Relaxed surfaces of Ta3SiC (Cmcm)

Miller indices refer to the conventional cell with roughly a = 3.3 Å, b = 10.5 Å, c = 8.3 Å. A slab's termination, or an adsorbate's site, needn't be the most stable one. Unless it was free, the lattice is the bulk crystal's, which may come from another functional.

A (130) slab with NH2 added as an adsorbate (C8H2NSi8Ta24), relaxed in RPBE with the first 21 atoms held:
43
Lattice="7.267 0 0 0 8.2808 0 0 0 23.2869" pbc="T T F"
Si 1.993 6.211 6.115
Ta 4.583 6.211 6.635
C 4.943 0.054 6.67
C 4.943 4.086 6.67
Ta 7.086 4.63 6.663
Ta 7.086 7.791 6.663
Si 0.738 2.07 6.776
Ta 2.836 0.471 7.082
Ta 2.836 3.669 7.082
Ta 5.428 2.07 7.247
Si 6.91 6.211 8.613
Ta 2.248 6.211 8.804
Ta 4.855 4.592 9.031
Ta 4.855 7.829 9.031
C 2.67 0.011 9.217
C 2.67 4.13 9.217
Ta 0.504 0.447 9.349
Ta 0.504 3.693 9.349
Ta 3.167 2.07 9.65
Si 5.76 2.07 9.753
Si 4.556 6.211 11.034
Ta 7.145 6.207 11.127
Ta 2.542 4.591 11.418
Ta 2.536 7.822 11.439
C 0.376 4.144 11.564
C 0.368 8.261 11.573
Ta 5.456 0.468 11.771
Ta 5.447 3.682 11.769
Ta 0.799 2.064 11.983
Si 3.399 2.103 12.205
Ta 4.882 6.213 13.52
Ta 0.245 4.587 13.686
Ta 0.204 7.805 13.707
C 5.441 4.232 14.018
Si 2.311 6.184 13.989
Ta 3.198 0.416 14.061
C 5.355 8.243 14.106
Ta 5.708 2.081 14.309
Ta 3.279 3.636 14.265
Si 1.041 2.028 14.682
N 4.402 2.79 15.998
H 4.896 3.506 16.539
H 3.939 2.162 16.653

A (130) slab with NH2 added as an adsorbate (C8H2NSi8Ta24), relaxed in RPBE with the first 21 atoms held:
43
Lattice="7.267 0 0 0 8.2808 0 0 0 23.2869" pbc="T T F"
Si 1.993 6.211 6.115
Ta 4.583 6.211 6.635
C 4.943 0.054 6.67
C 4.943 4.086 6.67
Ta 7.086 4.63 6.663
Ta 7.086 7.791 6.663
Si 0.738 2.07 6.776
Ta 2.836 0.471 7.082
Ta 2.836 3.669 7.082
Ta 5.428 2.07 7.247
Si 6.91 6.211 8.613
Ta 2.248 6.211 8.804
Ta 4.855 4.592 9.031
Ta 4.855 7.829 9.031
C 2.67 0.011 9.217
C 2.67 4.13 9.217
Ta 0.504 0.447 9.349
Ta 0.504 3.693 9.349
Ta 3.167 2.07 9.65
Si 5.76 2.07 9.753
Si 4.556 6.211 11.034
Ta 7.144 6.216 11.132
Ta 2.548 4.597 11.443
Ta 2.546 7.827 11.406
C 0.375 4.161 11.57
C 0.385 8.28 11.559
Ta 5.446 3.684 11.748
Ta 5.448 0.443 11.756
Ta 0.807 2.08 11.977
Si 3.406 2.019 12.221
Ta 4.91 6.222 13.524
Ta 0.226 4.625 13.695
Ta 0.231 7.837 13.682
Si 2.329 6.219 13.927
Ta 5.758 2.093 14.135
Ta 3.228 3.689 14.09
C 5.38 4.21 14.1
C 5.426 8.226 14.1
Ta 3.287 0.49 14.425
Si 1.043 2.135 14.665
N 3.431 0.285 16.43
H 4.216 8.137 16.92
H 2.726 0.567 17.109
